Relaxed structures: Hf(0001) on LiYF4(101) (scheelite structure)

The metal film is strained to fit the substrate, and the learned potential PET-MAD placed it. DFT then relaxed the substrate's upper half and the film's two nearest planes, with the rest of the film rigid.

The interface (48 F, 40 Hf, 12 Li and 12 Y atoms), relaxed in r2SCAN+rVV10:
112
Lattice="-4.4225 4.712 0 -10.5419 -9.4239 0 0 0 29.255" pbc="T T F"
F -9.444 -6.007 5.5
F -7.404 -1.295 5.5
F -5.364 3.417 5.5
Li -14.402 -5.251 6.134
Li -7.94 -5.251 6.134
Li -5.9 -0.539 6.134
F -11.402 -4.391 6.428
F -4.94 -4.391 6.428
F -2.9 0.321 6.428
F -13.123 -6.447 6.702
F -11.084 -1.735 6.702
F -4.621 -1.735 6.702
F -9.607 -8.333 6.956
Y -10.877 -6.42 7.017
F -7.567 -3.621 6.956
Y -8.837 -1.708 7.017
Y -2.375 -1.708 7.017
F -5.528 1.091 6.956
F -8.958 -6.013 8.118
Y -12.082 -3.192 8.127
Y -5.619 -3.192 8.127
F -6.918 -1.301 8.118
Y -3.58 1.52 8.127
F -4.878 3.411 8.118
F -11.851 -7.932 8.408
F -9.811 -3.22 8.408
F -7.771 1.492 8.408
F -11.546 -5.257 8.845
F -9.506 -0.545 8.845
F -3.044 -0.545 8.845
Li -8.845 -4.564 9.305
Li -6.805 0.148 9.305
Li -0.343 0.148 9.305
F -13.686 -3.703 9.685
F -7.224 -3.703 9.685
F -5.184 1.009 9.685
F -3.16 2.645 10.039
F -11.669 -2.137 10.061
F -5.217 -2.098 10.073
Li -12.03 -6.042 10.496
Li -10.037 -1.286 10.485
Li -3.576 -1.232 10.473
F -7.489 -0.542 10.862
F -9.236 -5.344 11.104
F -0.778 -0.564 11.056
F -9.103 -2.668 11.323
F -7.034 2.189 11.374
F -11.06 -7.303 11.525
F -3.257 0.305 11.469
F -11.82 -4.544 11.614
Y -6.861 -2.556 11.564
Y -4.71 2.059 11.6
Y -8.784 -7.464 11.654
F -5.53 -4.564 11.783
F -5.749 0.398 12.566
F -4.976 -2.27 12.73
F -11.273 -2.203 12.676
F -2.836 2.491 12.744
Y -7.958 0.728 12.786
Y -9.959 -4.063 12.863
Y -1.523 0.613 12.891
F -14.22 -4.276 12.968
F -7.728 -3.981 13.039
Li -6.492 -5.263 13.32
F -7.592 -1.345 13.33
F -9.299 -6.265 13.62
F -5.695 3.113 13.574
Li -5.001 -0.771 13.693
Li -13.108 -5.501 13.78
F -3.455 0.227 13.985
F -11.766 -4.296 14.168
F -9.553 0.122 14.519
Hf -8.982 -6.418 15.796
Hf -6.183 2.572 15.809
Hf -3.943 0.263 16.055
Hf -11.089 -4.275 16.201
Hf -8.065 -3.541 16.186
Hf -4.773 -2.711 16.208
Hf -10.289 -1.139 16.207
Hf -6.856 -0.374 16.239
Hf -11.903 -7.379 16.495
Hf -14.299 -5.096 16.598
Hf -2.043 -0.143 18.421
Hf -6.132 -3.977 18.549
Hf -8.371 -1.648 18.521
Hf -7.436 1.513 18.549
Hf -4.401 2.196 18.454
Hf -9.197 -4.861 18.584
Hf -11.463 -2.461 18.599
Hf -5.202 -0.876 18.645
Hf -9.977 -7.926 18.699
Hf -12.249 -5.635 18.728
Hf -11.839 -7.685 21.154
Hf -8.846 -6.743 21.154
Hf -14.05 -5.329 21.154
Hf -11.057 -4.387 21.154
Hf -8.064 -3.444 21.154
Hf -5.072 -2.502 21.154
Hf -2.079 -1.559 21.154
Hf -10.276 -1.088 21.154
Hf -7.283 -0.146 21.154
Hf -4.29 0.797 21.154
Hf -10.104 -8.156 23.668
Hf -12.315 -5.8 23.668
Hf -9.323 -4.858 23.668
Hf -6.33 -3.915 23.668
Hf -3.337 -2.973 23.668
Hf -11.534 -2.502 23.668
Hf -8.541 -1.559 23.668
Hf -5.548 -0.617 23.668
Hf -2.555 0.325 23.668
Hf -4.767 2.681 23.668

The strained film alone (40 Hf atoms), relaxed in r2SCAN+rVV10:
40
Lattice="-4.4225 4.712 0 -10.5419 -9.4239 0 0 0 29.255" pbc="T T F"
Hf -2.025 -1.641 16.243
Hf -4.232 0.721 16.24
Hf -11.786 -7.685 16.273
Hf -8.788 -6.774 16.252
Hf -13.999 -5.337 16.272
Hf -10.999 -4.42 16.256
Hf -8.009 -3.508 16.251
Hf -5.012 -2.51 16.269
Hf -10.216 -1.139 16.25
Hf -7.221 -0.143 16.263
Hf -9.944 -8.236 18.587
Hf -12.155 -5.876 18.592
Hf -9.157 -4.958 18.582
Hf -6.161 -4.019 18.573
Hf -11.364 -2.601 18.583
Hf -8.368 -1.662 18.566
Hf -5.388 -0.705 18.592
Hf -2.381 0.206 18.562
Hf -7.601 1.648 18.597
Hf -4.593 2.56 18.567
Hf -11.839 -7.685 21.154
Hf -8.846 -6.743 21.154
Hf -14.05 -5.329 21.154
Hf -11.057 -4.387 21.154
Hf -8.064 -3.444 21.154
Hf -5.072 -2.502 21.154
Hf -2.079 -1.559 21.154
Hf -10.276 -1.088 21.154
Hf -7.283 -0.146 21.154
Hf -4.29 0.797 21.154
Hf -10.104 -8.156 23.668
Hf -12.315 -5.8 23.668
Hf -9.323 -4.858 23.668
Hf -6.33 -3.915 23.668
Hf -3.337 -2.973 23.668
Hf -11.534 -2.502 23.668
Hf -8.541 -1.559 23.668
Hf -5.548 -0.617 23.668
Hf -2.555 0.325 23.668
Hf -4.767 2.681 23.668

The substrate's slab alone (48 F, 12 Li and 12 Y atoms), relaxed in r2SCAN+rVV10:
72
Lattice="-4.4225 4.712 0 -10.5419 -9.4239 0 0 0 29.255" pbc="T T F"
F -9.444 -6.007 5.5
F -7.404 -1.295 5.5
F -5.364 3.417 5.5
Li -14.402 -5.251 6.134
Li -7.94 -5.251 6.134
Li -5.9 -0.539 6.134
F -11.402 -4.391 6.428
F -4.94 -4.391 6.428
F -2.9 0.321 6.428
F -13.123 -6.447 6.702
F -11.084 -1.735 6.702
F -4.621 -1.735 6.702
F -9.607 -8.333 6.956
Y -10.877 -6.42 7.017
F -7.567 -3.621 6.956
Y -8.837 -1.708 7.017
Y -2.375 -1.708 7.017
F -5.528 1.091 6.956
F -8.958 -6.013 8.118
Y -12.082 -3.192 8.127
Y -5.619 -3.192 8.127
F -6.918 -1.301 8.118
Y -3.58 1.52 8.127
F -4.878 3.411 8.118
F -11.851 -7.932 8.408
F -9.811 -3.22 8.408
F -7.771 1.492 8.408
F -11.546 -5.257 8.845
F -9.506 -0.545 8.845
F -3.044 -0.545 8.845
Li -8.845 -4.564 9.305
Li -6.805 0.148 9.305
Li -0.343 0.148 9.305
F -13.686 -3.703 9.685
F -7.224 -3.703 9.685
F -5.184 1.009 9.685
F -11.662 -2.143 10.095
F -5.2 -2.143 10.095
F -3.16 2.569 10.095
Li -12.063 -6.035 10.461
Li -10.023 -1.323 10.461
Li -3.561 -1.323 10.461
F -9.377 -5.307 10.921
F -7.337 -0.595 10.921
F -0.875 -0.595 10.921
F -11.112 -7.353 11.363
F -9.072 -2.641 11.363
F -7.032 2.071 11.363
Y -8.839 -7.372 11.648
F -11.969 -4.558 11.645
F -5.506 -4.558 11.645
Y -6.799 -2.66 11.648
F -3.466 0.154 11.645
Y -4.759 2.052 11.648
Y -10.051 -4.15 12.751
F -11.315 -2.234 12.818
F -4.853 -2.234 12.818
Y -8.011 0.562 12.751
Y -1.549 0.562 12.751
F -2.813 2.478 12.818
F -14.265 -4.118 13.068
F -7.803 -4.118 13.068
F -5.763 0.594 13.068
F -9.525 -6.174 13.345
F -7.485 -1.462 13.344
F -5.445 3.25 13.345
Li -12.988 -5.315 13.632
Li -6.526 -5.315 13.632
Li -4.486 -0.603 13.632
F -11.487 -4.559 14.266
F -9.447 0.153 14.266
F -2.985 0.153 14.266

The strained film alone (40 Hf atoms), relaxed in r2SCAN+rVV10:
40
Lattice="-4.4225 4.712 0 -10.5419 -9.4239 0 0 0 29.255" pbc="T T F"
Hf -11.78 -7.682 16.648
Hf -8.787 -6.739 16.648
Hf -13.991 -5.326 16.648
Hf -10.998 -4.383 16.648
Hf -8.005 -3.441 16.648
Hf -5.012 -2.499 16.648
Hf -2.019 -1.556 16.648
Hf -10.216 -1.085 16.648
Hf -7.223 -0.143 16.648
Hf -4.231 0.8 16.648
Hf -9.941 -8.22 18.973
Hf -12.152 -5.865 18.973
Hf -9.159 -4.922 18.973
Hf -6.166 -3.98 18.973
Hf -11.37 -2.566 18.973
Hf -8.377 -1.624 18.973
Hf -5.384 -0.681 18.973
Hf -2.392 0.261 18.973
Hf -7.596 1.675 18.973
Hf -4.603 2.617 18.973
Hf -11.828 -7.651 21.548
Hf -8.835 -6.709 21.548
Hf -14.039 -5.295 21.548
Hf -11.047 -4.353 21.548
Hf -8.054 -3.41 21.548
Hf -5.061 -2.468 21.548
Hf -2.068 -1.525 21.548
Hf -10.265 -1.054 21.548
Hf -7.272 -0.112 21.548
Hf -4.279 0.83 21.548
Hf -10.093 -8.122 24.062
Hf -12.305 -5.766 24.062
Hf -9.312 -4.824 24.062
Hf -6.319 -3.882 24.062
Hf -3.326 -2.939 24.062
Hf -11.523 -2.468 24.062
Hf -8.53 -1.526 24.062
Hf -5.537 -0.583 24.062
Hf -2.545 0.359 24.062
Hf -4.756 2.715 24.062
